Relaxed structures from a DFT study of Co substituting for Si at the asymmetric 61.9° grain boundary (1 -5 5)/(-7 -1 1) (Σ17) in fluorite CoSi2

They can include metastable forms and reference structures, such as a clean host or a free molecule. Learned potentials proposed many of the starting structures, and made any amorphous part.

A form of the boundary (Co82Si152), relaxed in r2SCAN:
234
Lattice="7.5173 0 -0.0004 1.8793 13.4211 0.0049 -3.752 5.8224 29.0623" pbc="T T T"
Si 3.759 1.277 0.233
Si 7.518 1.277 0.234
Co 1.88 2.641 0.36
Co 5.639 2.642 0.351
Si 3.76 3.989 0.682
Si 7.519 3.99 0.68
Si 3.759 6.595 0.928
Si 7.517 6.594 0.926
Co 1.879 7.947 1.043
Co 5.639 7.948 1.039
Si 3.759 9.228 1.291
Si 7.519 9.23 1.289
Si 3.758 11.698 1.822
Si 7.517 11.7 1.82
Si 5.638 0.941 1.943
Co 1.881 12.988 1.898
Co 5.636 12.989 1.898
Si 1.88 0.946 1.956
Si 1.881 3.767 2.376
Si 5.639 3.764 2.367
Co 3.761 5.177 2.798
Co 7.518 5.176 2.797
Si 1.88 6.499 2.808
Si 5.639 6.503 2.806
Si 1.88 9.048 2.94
Si 5.64 9.051 2.934
Si 1.883 11.544 3.713
Si 5.635 11.547 3.712
Co 3.76 10.02 3.759
Co 7.518 10.024 3.757
Si 1.885 14.141 3.844
Si 5.633 14.142 3.844
Co 5.638 2.043 3.911
Co 1.879 2.056 3.938
Si -0.004 3.271 4.053
Si 3.763 3.271 4.054
Si 3.757 6.696 4.525
Si 7.522 6.696 4.524
Co 1.881 7.997 4.828
Co 5.639 8 4.821
Si 7.519 14.039 5.607
Si 1.881 3.525 5.718
Si 5.639 3.514 5.689
Co -0.007 4.799 5.658
Co 3.768 4.799 5.658
Co 1.892 12.781 5.705
Co 5.628 12.784 5.705
Si 3.76 14.085 5.659
Co 1.878 10.34 5.777
Co 5.639 10.347 5.767
Si 3.756 8.942 6.038
Si 7.521 8.943 6.037
Si 1.88 6.057 6.117
Si 5.639 6.063 6.09
Si 3.76 11.542 6.545
Si 7.518 11.552 6.54
Co 1.88 8.164 7.34
Co 5.64 8.197 7.306
Si 1.869 14.027 7.482
Si 5.655 14.028 7.482
Si 5.64 2.306 7.646
Si 1.881 2.367 7.748
Si 0.041 4.369 7.867
Si 3.721 4.369 7.867
Co 1.882 11.818 8.017
Co 5.64 11.818 8.018
Si 1.881 6.154 8.525
Si 5.639 6.265 8.497
Si 0.004 7.961 8.692
Si 3.757 7.962 8.693
Co -0.026 2.249 8.94
Co 3.787 2.249 8.939
Si 1.879 9.747 9.062
Si 5.639 9.745 9.06
Co 5.639 4.02 9.351
Si 3.76 11.58 9.389
Si 7.521 11.576 9.385
Co -0.03 5.795 9.692
Co 3.792 5.794 9.693
Si 1.879 13.365 9.852
Si 5.644 13.365 9.852
Si 7.519 15.222 10.313
Si 3.759 15.311 10.305
Co 0.004 9.49 10.371
Co 3.757 9.493 10.37
Si 0.083 3.724 10.719
Si 3.679 3.724 10.72
Si 1.881 5.563 11.045
Si 5.64 5.646 11.104
Co 7.519 13.131 11.11
Co 3.762 13.169 11.093
Si -0.001 7.422 11.373
Si 3.761 7.422 11.371
Si 1.882 9.248 11.685
Si 5.638 9.253 11.68
Co 5.64 3.475 11.888
Co 1.881 3.443 12.006
Si 0.003 11.048 12.073
Si 3.762 11.07 12.06
Si 1.886 12.898 12.446
Si 5.636 12.899 12.445
Co 1.881 7.152 12.667
Co 5.637 7.187 12.704
Si 3.762 14.72 12.838
Si 7.52 14.738 12.815
Si -0.023 3.183 13.257
Si 3.785 3.183 13.258
Co 1.888 10.802 13.379
Co 5.635 10.805 13.379
Si 1.882 5.051 13.64
Si 5.639 5.053 13.616
Si 0.006 6.889 13.991
Si 3.754 6.888 13.992
Co 1.866 14.479 14.131
Co 5.658 14.478 14.134
Si 1.884 8.714 14.362
Si 5.638 8.731 14.386
Si 0.005 10.523 14.674
Si 3.759 10.541 14.698
Co -0.015 4.776 14.926
Co 3.777 4.775 14.928
Si 1.889 12.366 15.068
Si 5.637 12.365 15.069
Si 0.004 14.201 15.443
Si 3.761 14.203 15.42
Co 0.008 8.45 15.681
Co 3.755 8.452 15.681
Si 1.858 16.072 15.802
Si 5.666 16.071 15.802
Si -1.877 4.516 16.245
Si 1.881 4.534 16.222
Co 0.006 12.067 16.356
Co 3.762 12.102 16.393
Si 0.007 6.355 16.615
Si 3.757 6.356 16.614
Si 1.881 8.184 16.999
Si 5.64 8.206 16.987
Co 3.762 15.812 17.054
Co 0.003 15.779 17.172
Si 0.005 10.002 17.38
Si 3.761 10.007 17.375
Si 1.882 11.833 17.689
Si 5.644 11.832 17.687
Co -1.876 6.123 17.95
Co 1.881 6.085 17.967
Si 0.004 13.608 17.956
Si 3.762 13.691 18.015
Si 1.964 15.53 18.34
Si 5.56 15.53 18.341
Si -1.876 4.033 18.747
Co 1.886 9.761 18.69
Co 5.639 9.764 18.689
Si 1.884 3.943 18.754
Si -0.001 5.889 19.208
Si 3.764 5.889 19.208
Co 1.851 13.46 19.367
Co 5.673 13.459 19.367
Si -1.878 7.679 19.675
Si 1.883 7.675 19.671
Co 0.004 15.234 19.709
Si 0.004 9.509 20
Si 3.764 9.508 19.998
Co 1.856 17.006 20.121
Co 5.669 17.005 20.12
Si 1.886 11.292 20.367
Si 5.639 11.293 20.368
Si 3.762 13.1 20.535
Si 0.004 12.989 20.563
Co 0.003 7.436 21.042
Co 3.761 7.436 21.042
Si 1.922 14.885 21.193
Si 5.602 14.885 21.193
Si 3.762 16.887 21.311
Si 0.003 16.949 21.414
Si -0.012 5.226 21.578
Si 3.774 5.227 21.578
Co 3.763 11.091 21.72
Co 0.003 11.057 21.754
Si -1.875 7.702 22.519
Si 1.883 7.712 22.514
Si 3.763 13.197 22.943
Si -1.878 10.312 23.023
Si 1.887 10.312 23.022
Si 0.004 13.192 22.97
Co 0.004 8.907 23.292
Co 3.765 8.914 23.283
Si 3.762 15.729 23.342
Si 1.883 5.17 23.401
Co 0.015 6.47 23.355
Co 3.751 6.473 23.355
Co 1.875 14.456 23.402
Co 5.65 14.455 23.402
Si 0.004 15.741 23.371
Si -1.876 5.215 23.453
Co 0.004 11.254 24.238
Co 3.762 11.257 24.231
Si -1.879 12.558 24.536
Si 1.886 12.559 24.535
Si 1.88 15.984 25.006
Si 5.647 15.984 25.007
Co 0.005 17.211 25.149
Co 3.764 17.198 25.122
Si 0.01 5.112 25.216
Si 3.758 5.113 25.216
Si 0.008 7.707 25.348
Si 3.76 7.71 25.347
Co -1.875 9.23 25.303
Co 1.883 9.235 25.3
Si 0.003 10.203 26.126
Si 3.763 10.207 26.12
Si 0.004 12.751 26.254
Si 3.763 12.755 26.252
Co -1.875 14.078 26.263
Co 1.882 14.078 26.262
Si 0.004 15.49 26.693
Si 3.762 15.487 26.684
Si 0.005 18.313 27.116
Si 3.763 18.308 27.104
Co 0.007 6.266 27.162
Co 3.762 6.266 27.162
Si -1.874 7.555 27.24
Si 1.885 7.557 27.238
Si -1.876 10.024 27.771
Si 1.884 10.026 27.769
Co 0.004 11.306 28.021
Co 3.764 11.307 28.017
Si -1.874 12.66 28.134
Si 1.884 12.659 28.132
Si -1.876 15.264 28.38
Si 1.883 15.265 28.378
Co 0.004 16.612 28.709
Co 3.763 16.613 28.7
Si -1.875 17.977 28.826
Si 1.884 17.977 28.826

A form of the boundary (Co82Si152), relaxed in r2SCAN:
234
Lattice="7.5173 0 -0.0004 1.8793 13.4211 -0.003 -3.7662 5.8172 29.0971" pbc="T T T"
Si 3.76 1.269 0.245
Si 7.517 1.276 0.236
Co 1.88 2.635 0.362
Co 5.638 2.64 0.355
Si 3.759 3.984 0.682
Si 7.515 3.986 0.68
Si 3.762 6.592 0.929
Si 7.514 6.589 0.938
Co 1.878 7.937 1.033
Co 5.643 7.951 1.044
Si 3.764 9.225 1.292
Si 7.518 9.227 1.267
Si 3.765 11.695 1.813
Si 7.522 11.699 1.823
Si 5.64 0.938 1.949
Co 1.886 12.984 1.903
Co 5.643 12.984 1.885
Si 1.882 0.941 1.959
Si 5.632 3.744 2.377
Si 1.876 3.751 2.381
Co 3.757 5.161 2.795
Co 7.509 5.152 2.797
Si 1.872 6.483 2.806
Si 5.632 6.5 2.807
Si 1.868 9.033 2.922
Si 5.654 9.063 2.948
Co 3.742 9.985 3.744
Si 1.912 11.526 3.712
Si 5.632 11.534 3.704
Co 7.547 10.034 3.809
Si 5.617 14.116 3.845
Co 1.869 2.041 3.944
Co 5.622 2.019 3.93
Si 1.873 14.126 3.859
Si -0.017 3.251 4.066
Si 3.754 3.257 4.065
Si 3.748 6.676 4.522
Si 7.501 6.661 4.519
Co 1.864 7.977 4.806
Co 5.613 8 4.826
Si 7.485 13.996 5.627
Si 1.872 3.506 5.729
Si 5.628 3.494 5.705
Co -0.014 4.778 5.668
Co 3.758 4.788 5.669
Co 5.586 12.703 5.669
Co 1.863 12.755 5.709
Si 3.743 14.071 5.67
Co 1.996 10.305 5.782
Si 7.498 8.871 5.918
Si 1.868 6.052 6.123
Si 5.635 6.055 6.108
Si 3.773 8.874 6.073
Si 7.435 11.435 6.056
Si 3.755 11.556 6.598
Co 5.663 8.202 7.348
Co 1.823 8.123 7.36
Si 1.844 13.983 7.494
Si 5.652 13.974 7.476
Si 5.622 2.273 7.656
Si 1.872 2.326 7.753
Si 0.029 4.325 7.875
Si 3.708 4.333 7.876
Co 7.557 9.994 7.86
Co 1.841 11.806 8.06
Co 5.639 11.796 8.06
Si 1.876 6.109 8.535
Si 5.624 6.233 8.487
Si 3.745 7.934 8.685
Si -0.007 7.842 8.777
Co -0.038 2.214 8.949
Co 3.774 2.217 8.948
Si 1.94 9.721 9.096
Si 5.579 9.728 9.087
Co 5.63 3.991 9.365
Si 3.745 11.593 9.386
Si 7.49 11.641 9.489
Co -0.04 5.742 9.716
Co 3.785 5.774 9.701
Si 1.868 13.365 9.88
Si 5.627 13.365 9.869
Si 7.506 15.213 10.332
Si 3.749 15.293 10.318
Co -0.001 9.479 10.367
Co 3.75 9.48 10.395
Si 0.073 3.684 10.738
Si 3.672 3.701 10.727
Si 1.875 5.541 11.062
Si 5.627 5.621 11.118
Co 3.75 13.155 11.114
Co 7.506 13.145 11.168
Si -0.007 7.402 11.387
Si 3.757 7.402 11.38
Si 1.866 9.236 11.715
Si 5.638 9.241 11.705
Co 5.63 3.458 11.909
Co 1.875 3.424 12.02
Si -0.004 11.036 12.091
Si 3.756 11.057 12.079
Si 1.88 12.891 12.479
Si 5.619 12.894 12.477
Co 1.874 7.142 12.676
Co 5.635 7.174 12.712
Si 3.754 14.707 12.862
Si 7.51 14.738 12.856
Si -0.029 3.168 13.274
Si 3.774 3.169 13.274
Co 1.878 10.79 13.4
Co 5.631 10.793 13.4
Si 1.877 5.039 13.649
Si 5.634 5.042 13.631
Si 0 6.877 14.007
Si 3.748 6.877 14.002
Co 1.861 14.47 14.161
Co 5.644 14.47 14.164
Si 1.877 8.699 14.379
Si 5.632 8.717 14.397
Si -0.003 10.515 14.701
Si 3.752 10.533 14.719
Co -0.015 4.762 14.934
Co 3.768 4.762 14.937
Si 1.881 12.355 15.097
Si 5.629 12.355 15.091
Si 3.752 14.193 15.449
Si -0.005 14.19 15.468
Co -0.002 8.439 15.699
Co 3.751 8.442 15.699
Si 1.855 16.063 15.825
Si 5.658 16.064 15.824
Si -1.881 4.494 16.242
Si 1.875 4.525 16.236
Co -0.006 12.058 16.387
Co 3.755 12.09 16.422
Si 0.01 6.338 16.621
Si 3.749 6.341 16.619
Si 1.873 8.175 17.019
Si 5.633 8.196 17.008
Co 3.754 15.808 17.079
Co -0.001 15.774 17.19
Si -0.009 9.991 17.394
Si 3.763 9.996 17.384
Si 1.872 11.83 17.719
Si 5.636 11.83 17.712
Co -1.877 6.087 17.93
Co 1.879 6.077 17.984
Si 0.002 13.611 17.98
Si 3.754 13.691 18.037
Si 1.957 15.531 18.372
Si 5.556 15.547 18.361
Co 1.879 9.752 18.703
Co 5.63 9.753 18.732
Si 1.88 3.939 18.781
Si -1.877 4.019 18.767
Si 0.002 5.867 19.23
Si 3.761 5.867 19.218
Co 1.844 13.458 19.397
Co 5.669 13.49 19.383
Si -1.861 7.59 19.609
Si 1.884 7.639 19.713
Co -0.001 15.241 19.733
Si 0.05 9.504 20.011
Si 3.689 9.511 20.003
Co 5.667 17.018 20.15
Co 1.855 17.015 20.151
Si 5.636 11.39 20.322
Si 1.884 11.298 20.414
Si 0.005 12.999 20.611
Si 3.753 13.123 20.563
Co -0.01 7.436 21.039
Co 3.788 7.426 21.038
Co -1.928 9.238 21.239
Si 1.921 14.899 21.222
Si 5.6 14.907 21.223
Si 3.757 16.906 21.346
Si 0.007 16.959 21.443
Si 3.785 5.249 21.605
Si -0.023 5.258 21.623
Co 3.806 11.109 21.738
Co -0.034 11.03 21.751
Si 1.874 7.676 22.501
Si -1.806 7.797 23.042
Si 1.856 10.358 23.025
Si -0.006 13.177 22.99
Si 3.761 13.18 22.976
Si -1.869 10.361 23.18
Co 3.633 8.927 23.317
Si 1.886 5.161 23.428
Co 0.043 6.529 23.43
Co 3.766 6.477 23.39
Co 1.871 14.444 23.43
Co 5.643 14.454 23.431
Si 0.001 15.737 23.393
Si 3.757 15.726 23.369
Si -1.856 5.236 23.471
Co 0.016 11.232 24.272
Co 3.765 11.255 24.292
Si -1.872 12.571 24.579
Si 1.881 12.556 24.576
Si 1.875 15.974 25.034
Si 5.646 15.981 25.032
Si 3.756 5.106 25.24
Co 0.007 17.213 25.169
Co 3.76 17.191 25.154
Si 0.012 5.116 25.254
Co -1.918 9.198 25.29
Si -0.003 7.697 25.395
Si 3.717 7.706 25.387
Co 1.887 9.247 25.354
Si -0.025 10.169 26.15
Si 3.761 10.199 26.177
Si -0.003 12.732 26.292
Si 3.757 12.749 26.292
Co -1.88 14.08 26.301
Co 1.872 14.071 26.304
Si -0.003 15.488 26.722
Si 3.753 15.481 26.717
Si -0.011 18.294 27.149
Si 3.747 18.29 27.14
Co -0.014 6.248 27.214
Co 3.743 6.248 27.195
Si -1.893 7.533 27.275
Si 1.864 7.537 27.286
Si -1.889 10.005 27.831
Si 1.865 10.007 27.807
Co -0.014 11.281 28.054
Co 3.751 11.294 28.065
Si -1.885 12.643 28.161
Si 1.867 12.64 28.169
Si -1.885 15.246 28.418
Si 1.87 15.248 28.417
Co -0.009 16.592 28.744
Co 3.749 16.597 28.737
Si -1.888 17.956 28.863
Si 1.869 17.963 28.854

A form of the boundary (Co82Si152), relaxed in r2SCAN:
234
Lattice="7.5173 0 0 1.8793 13.4211 0.0081 -3.7506 5.8548 29.0542" pbc="T T T"
Si 3.759 1.28 0.225
Si 7.518 1.271 0.235
Co 1.88 2.636 0.362
Co 5.639 2.637 0.362
Si 3.76 3.994 0.683
Si 7.519 3.989 0.682
Si 3.759 6.59 0.93
Si 7.518 6.586 0.932
Co 1.878 7.942 1.039
Co 5.64 7.942 1.039
Si 3.758 9.223 1.271
Si 7.519 9.224 1.269
Si 3.751 11.683 1.822
Si 7.526 11.684 1.822
Si 1.873 0.945 1.947
Si 5.646 0.945 1.946
Co 1.88 12.979 1.903
Co 5.638 12.969 1.924
Si 1.882 3.753 2.376
Si 5.638 3.754 2.376
Co 3.76 5.18 2.809
Co 7.519 5.162 2.81
Si 1.878 6.499 2.801
Si 5.642 6.5 2.8
Si 1.88 9.055 2.924
Si 5.641 9.055 2.92
Si 1.88 11.542 3.728
Si 5.639 11.521 3.72
Co 3.756 10.024 3.769
Co 7.522 10.027 3.771
Si 1.882 14.139 3.845
Si 5.64 14.18 3.794
Co 1.896 2.027 3.941
Co 5.625 2.027 3.941
Si 0.002 3.254 4.063
Si 3.76 3.287 4.059
Si 3.761 6.729 4.516
Si 7.518 6.717 4.515
Co 1.878 8.032 4.827
Co 5.642 8.037 4.824
Si 1.882 3.532 5.692
Si 5.64 3.531 5.692
Co 0.002 4.813 5.655
Co 3.761 4.824 5.656
Co 5.638 10.447 5.739
Co 1.881 12.804 5.718
Si 3.777 14.074 5.685
Si 7.502 14.074 5.684
Co 1.879 10.36 5.805
Si 3.772 8.983 6.037
Si 7.506 8.982 6.037
Si 1.881 6.089 6.07
Si 5.64 6.091 6.07
Si 3.774 11.596 6.559
Si 7.504 11.596 6.56
Co 1.881 8.194 7.322
Co 5.641 8.201 7.316
Si 5.641 13.952 7.28
Si 1.883 14.074 7.495
Si 1.886 2.333 7.665
Si 5.634 2.333 7.666
Si 0.001 4.376 7.829
Si 3.763 4.367 7.829
Co 5.64 11.847 8.015
Co 1.882 11.852 8.037
Si 1.882 6.272 8.498
Si 5.64 6.272 8.493
Si 0.001 7.993 8.679
Si 3.761 7.992 8.679
Co 3.759 2.254 8.909
Co 0.001 2.306 8.965
Si 5.64 9.768 9.05
Si 1.881 9.778 9.053
Co 5.629 4.046 9.328
Co 1.892 4.05 9.325
Si 3.769 11.592 9.381
Si 7.512 11.593 9.38
Co 0.002 5.785 9.678
Co 3.762 5.789 9.679
Si 5.641 13.391 9.784
Si 1.882 13.378 9.855
Si 3.768 15.238 10.308
Si 7.512 15.237 10.308
Co 0.001 9.5 10.361
Co 3.76 9.5 10.361
Si 3.76 3.713 10.747
Si 0.001 3.738 10.773
Si 1.884 5.65 11.108
Si 5.639 5.648 11.108
Co 3.768 13.157 11.091
Co 7.514 13.157 11.091
Si 0.002 7.442 11.371
Si 3.762 7.442 11.37
Si 1.88 9.275 11.678
Si 5.639 9.272 11.679
Co 1.886 3.48 11.918
Co 5.635 3.478 11.918
Si 0.003 11.072 12.062
Si 3.766 11.073 12.06
Si 1.882 12.917 12.439
Si 5.64 12.917 12.432
Co 1.881 7.198 12.687
Co 5.64 7.196 12.688
Si 3.767 14.746 12.82
Si 7.517 14.745 12.821
Si 0.002 3.2 13.254
Si 3.761 3.202 13.256
Co 1.884 10.827 13.371
Co 5.642 10.825 13.377
Si 1.887 5.07 13.626
Si 5.639 5.07 13.626
Si 0.001 6.908 13.993
Si 3.76 6.909 13.992
Co 1.884 14.506 14.125
Co 5.642 14.506 14.134
Si 1.885 8.745 14.374
Si 5.641 8.744 14.375
Si 0.005 10.549 14.676
Si 3.761 10.548 14.677
Co 0.004 4.788 14.916
Co 3.762 4.788 14.925
Si 1.886 12.385 15.058
Si 5.645 12.386 15.058
Si 0.007 14.224 15.424
Si 3.759 14.223 15.425
Co 0.004 8.468 15.673
Co 3.762 8.467 15.679
Si 1.885 16.092 15.795
Si 5.644 16.093 15.796
Si -1.871 4.548 16.23
Si 1.879 4.547 16.231
Co 0.006 12.097 16.362
Co 3.765 12.095 16.363
Si 0.006 6.376 16.618
Si 3.764 6.377 16.612
Si 1.88 8.221 16.99
Si 5.643 8.221 16.989
Co 0.011 15.815 17.132
Co 3.76 15.814 17.133
Si 0.007 10.021 17.371
Si 3.766 10.018 17.372
Si 1.884 11.851 17.681
Si 5.644 11.852 17.68
Si 0.007 13.645 17.943
Si 3.762 13.644 17.943
Co -1.868 6.137 17.96
Co 1.878 6.136 17.96
Si 1.886 15.581 18.304
Si 5.645 15.556 18.277
Si -1.866 4.056 18.742
Si 1.878 4.056 18.742
Co 1.886 9.794 18.689
Co 5.645 9.794 18.69
Si 3.764 5.915 19.196
Si 0.005 5.902 19.267
Co 1.884 13.505 19.372
Co 5.644 13.508 19.372
Si -1.866 7.701 19.671
Si 1.877 7.701 19.67
Co 0.017 15.247 19.722
Co 3.754 15.243 19.726
Si 0.006 9.526 20.001
Si 3.765 9.515 19.997
Co 1.887 17.039 20.142
Co 5.645 16.987 20.085
Si 1.885 11.302 20.371
Si 5.645 11.301 20.372
Si 0.006 13.021 20.558
Si 3.764 13.021 20.553
Co 0.006 7.447 21.035
Co 3.764 7.442 21.014
Si 1.883 14.926 21.222
Si 5.645 14.918 21.221
Si 0.011 16.96 21.385
Si 3.76 16.96 21.386
Si 3.763 5.219 21.556
Co 0.005 11.092 21.734
Co 3.765 11.1 21.728
Si 0.005 5.341 21.771
Si -1.858 7.698 22.491
Si 1.872 7.697 22.491
Si -1.86 10.312 23.014
Si 1.874 10.31 23.014
Si 0.006 13.203 22.981
Si 3.765 13.205 22.981
Co 3.767 8.933 23.246
Co 3.765 6.489 23.332
Co 0.008 8.846 23.311
Si -1.856 5.22 23.367
Si 1.869 5.219 23.366
Co 1.885 14.469 23.395
Co 5.644 14.48 23.395
Si 0.006 15.762 23.359
Si 3.764 15.762 23.359
Co 0.004 11.257 24.226
Co 3.768 11.261 24.224
Si -1.872 12.576 24.536
Si 1.885 12.564 24.535
Si 1.886 16.007 24.991
Si 5.644 16.039 24.987
Co 0.021 17.266 25.11
Co 3.75 17.267 25.109
Si 3.764 5.155 25.206
Si 0.006 5.114 25.257
Si 0.007 7.772 25.33
Si 3.766 7.752 25.323
Co -1.876 9.267 25.279
Co 1.89 9.269 25.281
Si 0.005 10.238 26.131
Si 3.766 10.239 26.127
Si 3.768 12.794 26.25
Co -1.873 14.131 26.241
Co 1.886 14.114 26.241
Si 0.004 12.793 26.25
Si 0.008 15.54 26.675
Si 3.764 15.54 26.674
Co 0.008 6.325 27.126
Co 3.766 6.314 27.148
Si 0 18.348 27.104
Si 3.773 18.348 27.104
Si -1.88 7.609 27.229
Si 1.895 7.61 27.229
Si -1.873 10.069 27.781
Si 1.888 10.07 27.78
Co 0.006 11.352 28.012
Co 3.768 11.351 28.012
Si -1.872 12.707 28.119
Si 1.887 12.703 28.121
Si -1.873 15.304 28.369
Si 1.886 15.299 28.368
Co 0.007 16.656 28.689
Co 3.766 16.657 28.688
Si -1.872 18.023 28.816
Si 1.887 18.014 28.826

A form of the boundary (Co82Si152), relaxed in r2SCAN:
234
Lattice="7.5173 0 0.0005 1.8793 13.4211 0.012 -3.7403 5.7181 29.1116" pbc="T T T"
Si 3.762 1.278 0.249
Si 7.515 1.276 0.25
Co 1.88 2.624 0.423
Co 5.64 2.648 0.36
Si 3.764 3.994 0.692
Si 7.515 3.994 0.694
Si 3.755 6.604 0.945
Si 7.521 6.58 0.929
Co 5.652 7.943 1.041
Co 1.864 7.962 1.062
Si 7.514 9.259 1.223
Si 3.763 9.221 1.335
Si 7.515 11.755 1.646
Si 3.76 11.715 1.738
Co 1.875 12.968 1.909
Co 5.643 12.972 1.908
Si 1.88 0.94 1.989
Si 5.639 0.965 1.957
Si 1.881 3.777 2.408
Si 5.64 3.761 2.381
Co 3.761 5.16 2.788
Co 7.519 5.163 2.797
Si 1.881 6.51 2.826
Si 5.64 6.51 2.819
Si 1.797 9.105 2.985
Si 5.733 9.101 2.968
Si 2.062 11.558 3.708
Si 5.463 11.567 3.707
Co 3.77 9.964 3.755
Co 5.641 2.035 3.925
Si 1.888 14.141 3.854
Si 5.634 14.144 3.854
Co 1.881 2.047 3.956
Si -0.001 3.263 4.064
Si 3.764 3.263 4.066
Si 3.761 6.634 4.532
Si 7.52 6.667 4.528
Co 1.909 7.947 4.821
Co 5.614 7.952 4.807
Si 7.522 14.03 5.613
Si 1.88 3.496 5.745
Si 5.644 3.489 5.713
Co -0.003 4.773 5.675
Co 3.769 4.757 5.692
Co 5.589 10.295 5.733
Co 1.894 12.74 5.685
Co 5.631 12.746 5.686
Si 3.762 14.063 5.672
Si 7.522 8.877 5.823
Co 1.943 10.281 5.755
Si 1.881 6.024 6.134
Si 5.643 6.029 6.108
Si 3.766 8.845 6.083
Si 7.522 11.554 6.295
Si 3.766 11.519 6.621
Co 5.682 8.163 7.329
Co 1.847 8.118 7.363
Si 1.861 13.959 7.495
Si 5.669 13.962 7.495
Si 5.643 2.254 7.658
Si 1.884 2.304 7.762
Si 0.044 4.302 7.878
Si 3.725 4.31 7.891
Co 7.528 9.922 7.866
Co 1.839 11.771 8.041
Co 5.694 11.772 8.042
Si 1.892 6.084 8.539
Si 5.634 6.197 8.498
Si 3.762 7.905 8.687
Si 0.014 7.793 8.784
Co -0.023 2.186 8.953
Co 3.789 2.189 8.954
Si 1.952 9.698 9.091
Si 5.579 9.698 9.089
Co 5.641 3.959 9.376
Si 3.766 11.557 9.38
Si 7.526 11.604 9.502
Co -0.027 5.71 9.717
Co 3.797 5.749 9.711
Si 1.885 13.334 9.879
Si 5.649 13.336 9.878
Si 7.522 15.182 10.339
Si 3.765 15.263 10.324
Co 0.009 9.448 10.357
Co 3.763 9.451 10.394
Si 0.088 3.655 10.745
Si 3.686 3.673 10.736
Si 1.887 5.507 11.068
Si 5.641 5.593 11.126
Co 3.768 13.12 11.108
Co 7.524 13.112 11.169
Si 0.006 7.373 11.391
Si 3.768 7.377 11.39
Si 1.879 9.202 11.712
Si 5.651 9.208 11.706
Co 5.644 3.428 11.915
Co 1.89 3.39 12.024
Si 0.011 11.002 12.093
Si 3.77 11.023 12.084
Si 1.897 12.856 12.48
Si 5.634 12.86 12.48
Co 1.884 7.11 12.681
Co 5.649 7.146 12.718
Si 3.77 14.671 12.864
Si 7.526 14.705 12.859
Si -0.014 3.135 13.28
Si 3.788 3.136 13.28
Co 1.891 10.754 13.399
Co 5.647 10.758 13.401
Si 5.646 5.012 13.636
Si 1.891 5.006 13.654
Si 0.013 6.845 14.015
Si 3.76 6.846 14.009
Co 1.877 14.434 14.163
Co 5.661 14.434 14.168
Si 1.893 8.665 14.385
Si 5.646 8.685 14.403
Si 0.012 10.48 14.704
Si 3.765 10.5 14.722
Co -0.002 4.731 14.939
Co 3.781 4.731 14.944
Si 1.898 12.319 15.098
Si 5.645 12.32 15.092
Si 0.012 14.153 15.47
Si 3.767 14.159 15.453
Co 0.011 8.407 15.706
Co 3.767 8.411 15.708
Si 1.87 16.029 15.826
Si 5.672 16.03 15.827
Si -1.868 4.46 16.248
Si 1.888 4.494 16.243
Co 0.009 12.019 16.389
Co 3.775 12.055 16.425
Si 0.024 6.305 16.627
Si 3.761 6.309 16.627
Si 1.889 8.142 17.023
Si 5.647 8.163 17.013
Co 3.768 15.775 17.082
Co 0.015 15.737 17.191
Si 0.007 9.957 17.401
Si 3.779 9.963 17.395
Si 1.89 11.788 17.717
Si 5.652 11.792 17.716
Co -1.866 6.053 17.938
Co 1.89 6.045 17.999
Si 0.017 13.572 17.981
Si 3.771 13.657 18.039
Si 1.973 15.492 18.37
Si 5.571 15.51 18.362
Co 1.896 9.714 18.713
Co 5.65 9.717 18.75
Si 1.893 3.902 18.783
Si -1.863 3.983 18.767
Si 0.009 5.828 19.228
Si 3.774 5.831 19.227
Co 1.861 13.416 19.396
Co 5.685 13.455 19.389
Si -1.868 7.561 19.605
Si 1.893 7.608 19.727
Co 0.017 15.205 19.731
Si 0.079 9.467 20.018
Si 3.707 9.467 20.016
Co 1.87 16.976 20.153
Co 5.682 16.979 20.154
Si 5.644 11.372 20.323
Si 1.896 11.26 20.42
Si 0.024 12.968 20.609
Si 3.766 13.081 20.568
Co -0.035 7.393 21.065
Co 3.819 7.394 21.065
Co -1.869 9.243 21.241
Si 1.933 14.855 21.216
Si 5.614 14.863 21.229
Si 3.775 16.861 21.345
Si 0.015 16.911 21.449
Si -0.01 5.203 21.611
Si 3.798 5.206 21.612
Co 3.811 11.047 21.744
Co -0.024 11.002 21.778
Si 1.893 7.646 22.486
Si -1.864 7.611 22.812
Si 1.892 10.319 23.024
Si 0.016 13.136 22.999
Si 3.777 13.141 22.973
Si -1.863 10.288 23.284
Si 1.896 5.102 23.434
Co 0.028 6.419 23.421
Co 3.764 6.425 23.422
Co 0.07 8.87 23.374
Co 3.715 8.884 23.352
Co 1.889 14.408 23.415
Co 5.662 14.392 23.431
Si 0.014 15.676 23.394
Si 3.778 15.668 23.362
Si -1.863 5.135 23.494
Co 0.044 11.213 24.3
Co 3.75 11.218 24.286
Si -1.862 12.498 24.579
Si 1.897 12.531 24.574
Si 1.894 15.902 25.041
Si 5.659 15.902 25.043
Co 0.017 17.13 25.181
Co 3.777 17.118 25.15
Si 0.024 5.021 25.253
Si 3.77 5.024 25.253
Si 0.196 7.598 25.4
Si 3.596 7.607 25.399
Co 1.888 9.201 25.352
Si -0.075 10.064 26.139
Si 3.862 10.06 26.121
Si 0.018 12.655 26.288
Si 3.777 12.655 26.281
Co -1.861 14.002 26.31
Co 1.897 14.005 26.319
Si 0.018 15.404 26.726
Si 3.777 15.388 26.699
Si 3.779 18.225 27.118
Co 0.015 6.193 27.199
Co 3.784 6.197 27.198
Si 0.019 18.2 27.15
Si 1.898 7.45 27.368
Si -1.857 7.41 27.461
Si 1.896 9.944 27.772
Si -1.855 9.906 27.884
Co 3.794 11.203 28.045
Co 0.007 11.222 28.066
Si -1.862 12.585 28.178
Si 1.904 12.561 28.162
Si -1.857 15.171 28.413
Si 1.894 15.171 28.415
Co 0.018 16.517 28.747
Co 3.779 16.541 28.683
Si -1.857 17.889 28.857
Si 1.896 17.887 28.858
